Relaxed structures: SrHf0.5Ge0.5O3/KNb0.75Sb0.25O3 on KNb0.75Sb0.25O3(001)

Each layer is strained to the substrate's lattice, and an alloy is one ordered cell. In a superlattice, the layers' middles were held while the interfaces relaxed.

Bulk SrHf0.5Ge0.5O3, strained in its (001) plane, started from a⁻a⁻c⁻ tilts (SrHf0.5Ge0.5O3), relaxed in r2SCAN:
{"group": "P-1", "cell": {"a": 5.588, "b": 5.589, "c": 5.589, "alpha": 91.05, "beta": 119.39, "gamma": 119.39}, "sites": [["Ge", "1g", 0, 0.5, 0.5], ["Hf", "1a", 0, 0, 0], ["O", "2i", 0.0002, 0.724, 0.2435], ["O", "2i", 0.0338, 0.2617, 0.2942], ["O", "2i", 0.4805, 0.7576, 0.7571], ["Sr", "2i", 0.4997, 0.75, 0.2499]]}

A superlattice of the two layers (7 Ge, 6 Hf, 11 K, 8 Nb, 72 O, 3 Sb and 13 Sr atoms), relaxed in r2SCAN:
120
Lattice="5.64 0 0 0 5.64 0 0.0094 0.0002 47.3784" pbc="T T T"
Nb 5.626 0.001 0.038
Ge 2.82 2.821 0.058
O 2.795 2.82 1.94
O 0.018 0 1.984
K 2.815 0 1.955
K 0 2.82 1.956
Sb 2.819 2.82 3.938
Nb 0.001 0 3.992
O 1.407 1.409 3.979
O 4.23 1.409 3.965
O 1.407 4.232 3.979
O 4.23 4.232 3.965
K 2.82 0 5.972
O 5.636 0 5.975
O 2.823 2.82 5.966
K 5.639 2.82 5.972
Nb 5.64 0 7.973
O 1.41 1.41 7.973
O 4.23 1.41 7.973
Nb 2.82 2.82 7.973
O 1.41 4.23 7.973
O 4.23 4.23 7.973
K 2.82 0 9.961
O 5.64 0 9.966
O 2.82 2.82 9.966
K 5.64 2.82 9.961
Nb 5.64 0 11.959
O 1.41 1.41 11.96
O 4.23 1.41 11.959
Sb 2.82 2.82 11.959
O 1.41 4.23 11.96
O 4.23 4.23 11.959
K 2.82 0 13.958
O 5.64 0 13.953
O 2.82 2.82 13.953
K 5.64 2.82 13.958
Nb 5.641 0 15.936
O 1.41 1.412 15.938
O 4.229 1.412 15.947
Nb 2.818 2.82 15.945
O 1.411 4.229 15.938
O 4.229 4.229 15.947
K 2.819 0 17.913
O 2.803 2.82 17.943
K 5.641 2.821 17.928
O 0.015 5.639 17.919
Nb 5.636 0.001 19.913
O 4.213 1.393 19.91
Sb 2.823 2.82 19.941
O 4.212 4.248 19.911
O 1.437 1.388 19.963
O 1.437 4.252 19.963
O 5.579 5.639 21.84
O 2.878 2.82 21.902
K 0.004 2.819 21.966
Sr 2.83 5.636 22.018
O 1.5 1.439 23.842
O 1.499 4.199 23.842
Hf 0.011 0.001 23.915
Ge 2.812 2.82 23.895
O 4.151 1.449 23.962
O 4.15 4.191 23.963
O 2.7 2.819 25.77
Sr 5.639 2.822 25.832
Sr 2.816 0.001 25.851
O 0.13 5.639 25.942
O 4.294 1.362 27.702
O 4.282 4.29 27.702
Ge 5.635 0 27.813
Hf 2.825 2.82 27.806
O 1.359 1.349 27.914
O 1.348 4.279 27.914
O 5.473 0.001 29.678
Sr 2.821 0 29.759
Sr 5.642 2.819 29.755
O 2.999 2.82 29.85
O 1.468 1.466 31.586
O 1.472 4.178 31.586
Hf 5.644 0 31.715
Ge 2.824 2.82 31.715
O 4.176 1.462 31.845
O 4.18 4.174 31.845
O 2.639 2.821 33.587
Sr 5.644 2.819 33.674
Sr 2.825 5.639 33.672
O 0.19 0.001 33.76
O 4.289 1.354 35.501
O 4.293 4.282 35.501
Ge 5.645 0 35.631
Hf 2.825 2.82 35.631
O 1.357 1.358 35.761
O 1.361 4.286 35.761
O 5.461 0 37.502
Sr 2.825 0.001 37.59
Sr 5.646 2.821 37.588
O 3.011 2.82 37.675
O 1.483 1.46 39.448
O 1.471 4.17 39.447
Hf 5.644 0.001 39.556
Ge 2.834 2.821 39.559
O 4.19 1.472 39.678
O 4.177 4.182 39.677
O 2.684 2.821 41.449
Sr 2.83 0.003 41.532
Sr 0.01 2.823 41.534
O 0.144 0 41.611
O 4.305 1.359 43.427
O 4.294 4.294 43.428
Ge 0.018 0.001 43.492
Hf 2.824 2.821 43.504
O 1.369 1.348 43.58
O 1.358 4.283 43.581
O 5.569 0.001 45.403
Sr 2.828 0 45.489
Sr 0.009 2.82 45.488
O 2.899 2.821 45.56
O 1.436 1.427 47.301
O 1.437 4.214 47.301
O 4.225 1.425 47.363
O 4.225 4.216 47.363
